Relaxed point defects in InAs (P63mc)

Each is one defect in a periodic cell, named by the atoms that it adds and removes. Nearby atoms may have rearranged, and its site needn't be the most stable one. Unless it was free, the lattice is the bulk crystal's, which may come from another functional.

Zn in place of one In atom (As24In23Zn, charge +1), loosely relaxed in r2SCAN+rVV10:
48
Lattice="8.5817 0 -7.0538 -4.2909 7.432 -7.0538 4.2909 7.432 7.0538" pbc="T T T"
In 4.326 4.961 -10.605
In 6.42 8.775 -10.586
In 2.135 8.697 -10.504
As 4.328 4.901 -7.967
As 6.395 8.531 -7.949
As 1.974 8.653 -7.882
In 6.557 5.981 -7.069
In 4.2 9.814 -7.051
In 8.498 9.869 -7.086
In 2.197 6.168 -7.03
Zn 8.148 2.274 -6.749
As 8.624 9.93 -4.45
As 4.292 2.499 -4.392
As 8.522 2.511 -4.392
As 2.22 6.183 -4.403
As 6.521 6.205 -4.444
As 0.018 9.947 -4.403
As 4.298 9.92 -4.415
As 6.476 13.663 -4.379
As -2.082 6.244 -4.349
In 0.088 4.897 -3.586
In 2.159 8.665 -3.558
In 6.483 8.704 -3.591
In 4.33 12.411 -3.555
In 4.39 4.971 -3.522
In 8.629 4.969 -3.48
In 10.743 8.676 -3.497
In 2.1 1.413 -3.446
As 0.317 4.475 -0.955
As 1.702 2.038 -0.865
As 4.423 5.053 -0.88
As 2.041 8.593 -0.927
As 6.415 8.661 -0.95
As 10.648 8.66 -0.856
As 4.36 12.325 -0.911
As -0.069 12.383 -0.904
As 8.594 4.886 -0.845
In 4.215 9.792 -0.083
In 4.169 2.626 0.02
In 2.199 6.126 -0.008
In 10.679 6.204 0.045
In 8.501 9.879 0.018
In 6.525 6.252 0.096
In 2.156 13.211 0.138
As 4.244 9.894 2.533
As 2.169 6.204 2.641
As 6.48 6.314 2.748
In 4.339 5.001 3.5

Zn in place of one In atom (As48In47Zn, charge -1), relaxed in r2SCAN+rVV10:
96
Lattice="0 0 14.1076 12.8726 7.432 0 0 14.864 0" pbc="T T T"
Zn 0.001 2.477 0.013
In 4.29 9.911 0.001
In 8.581 17.341 0.002
As 0.009 2.486 2.496
As 4.288 2.477 2.638
As 2.14 6.195 2.638
As 6.44 6.198 2.644
As 10.733 6.212 2.636
As 0.006 9.919 2.644
As 4.297 9.915 2.647
As 8.599 9.909 2.635
As 2.153 13.643 2.636
As 6.444 13.63 2.644
As 10.742 13.629 2.638
As 8.588 17.347 2.648
In 2.095 1.272 3.504
In 4.281 4.955 3.519
In 8.591 4.967 3.526
In 2.143 8.666 3.527
In 6.447 8.679 3.526
In 10.78 8.705 3.503
In 12.87 12.334 3.504
In 0.001 12.404 3.518
In 4.284 12.398 3.527
In 8.592 12.386 3.518
In 6.427 16.11 3.527
In 10.731 16.098 3.528
As 2.13 1.242 6.154
As 4.282 4.951 6.168
As 8.581 4.955 6.174
As 2.14 8.663 6.173
As 6.437 8.672 6.173
As 10.732 8.674 6.153
As 4.282 12.387 6.174
As 8.58 12.384 6.168
As 12.867 12.374 6.154
As 6.427 16.102 6.173
As 10.723 16.096 6.174
As 12.869 19.82 6.168
In 4.274 2.472 7.064
In 2.132 6.181 7.064
In 6.432 6.191 7.059
In 10.73 6.206 7.064
In -0.001 9.911 7.06
In 4.289 9.908 7.062
In 8.595 9.905 7.064
In 12.87 9.908 7.078
In 2.141 13.638 7.063
In 6.437 13.622 7.06
In 10.735 13.614 7.064
In 8.58 17.339 7.061
As 0.006 2.483 9.704
As 4.279 2.476 9.705
As 2.136 6.188 9.706
As 6.441 6.199 9.701
As 10.734 6.22 9.706
As 0.005 9.918 9.701
As 4.295 9.915 9.704
As 8.604 9.91 9.706
As 2.148 13.648 9.705
As 6.442 13.63 9.701
As 10.747 13.621 9.705
As 8.587 17.347 9.704
In 4.287 4.957 10.591
In 8.588 4.965 10.59
In 2.143 8.667 10.59
In 6.444 8.68 10.589
In -0.001 12.397 10.593
In 4.282 12.396 10.589
In 8.585 12.39 10.593
In 6.428 16.11 10.589
In 10.728 16.1 10.589
In 2.128 1.25 10.655
In 10.744 8.688 10.657
In 12.871 12.372 10.655
As 4.278 4.95 13.231
As 8.59 4.964 13.232
As 2.141 8.653 13.23
As 6.448 8.679 13.23
As 4.271 12.395 13.229
As 8.579 12.386 13.232
As 6.417 16.111 13.23
As 10.725 16.087 13.23
As 12.867 19.823 13.231
As 2.014 1.309 13.279
As 10.856 8.748 13.28
As 12.864 12.24 13.28
In 4.23 2.453 14.094
In 2.092 6.154 14.092
In 6.428 6.192 14.103
In 10.737 6.257 14.091
In 0 9.913 14.104
In 8.642 9.889 14.089
In 6.435 13.626 14.104
In 10.774 13.588 14.093
In 2.135 13.687 14.09

One In vacancy (As36In35), relaxed in r2SCAN+rVV10:
71
Lattice="-12.8726 0 0 6.4363 -11.148 0 0 0 14.1076" pbc="T T T"
In 0.001 -4.954 0.009
In -6.435 -1.238 0.008
As -6.436 -8.67 0.119
In -2.183 -8.644 0.057
In 2.185 -8.644 0.056
In -8.584 -5 0.056
In -4.286 -5 0.057
In -10.768 -1.218 0.057
In -2.102 -1.218 0.056
As 0.001 -4.954 2.643
As -6.435 -1.238 2.645
As -2.255 -8.707 2.689
As 2.257 -8.707 2.688
As -8.494 -5.031 2.688
As -4.376 -5.031 2.689
As -10.749 -1.125 2.689
As -2.12 -1.124 2.688
In 0.001 -9.904 3.531
In -4.66 -9.696 3.496
In 4.663 -9.695 3.496
In -6.435 -6.62 3.496
In -2.159 -6.201 3.499
In 2.161 -6.201 3.499
In -8.584 -2.479 3.532
In -4.286 -2.479 3.531
In 0.001 -2.46 3.499
As -4.316 -9.893 6.148
As 4.32 -9.893 6.147
As -6.435 -6.223 6.147
As 0.002 -9.903 6.176
As -2.137 -6.188 6.154
As 2.14 -6.188 6.154
As -8.585 -2.479 6.176
As -4.285 -2.479 6.176
As 0.002 -2.485 6.154
In -2.162 -8.664 7.036
In 2.166 -8.664 7.036
In -8.576 -4.972 7.036
In -4.294 -4.972 7.036
In -10.739 -1.225 7.036
In -2.13 -1.224 7.036
In -6.434 -8.669 7.105
In 0.002 -4.954 7.058
In -6.435 -1.238 7.057
As -6.435 -8.669 9.712
As -2.146 -8.677 9.696
As 2.148 -8.677 9.695
As -8.573 -4.951 9.696
As -4.296 -4.952 9.696
As 0.002 -4.954 9.7
As -10.72 -1.232 9.696
As -6.435 -1.238 9.712
As -2.149 -1.233 9.695
In -4.303 -9.901 10.572
In 0.001 -9.907 10.604
In 4.305 -9.901 10.571
In -6.435 -6.207 10.572
In -2.15 -6.196 10.575
In 2.153 -6.196 10.575
In -8.581 -2.477 10.604
In -4.288 -2.477 10.604
In 0.002 -2.469 10.575
As -4.43 -9.828 13.235
As 4.431 -9.829 13.233
As -6.435 -6.353 13.234
As -2.143 -6.192 13.217
As 2.145 -6.192 13.217
As 0.001 -2.479 13.217
As 0.001 -9.89 13.257
As -8.596 -2.486 13.257
As -4.274 -2.486 13.257
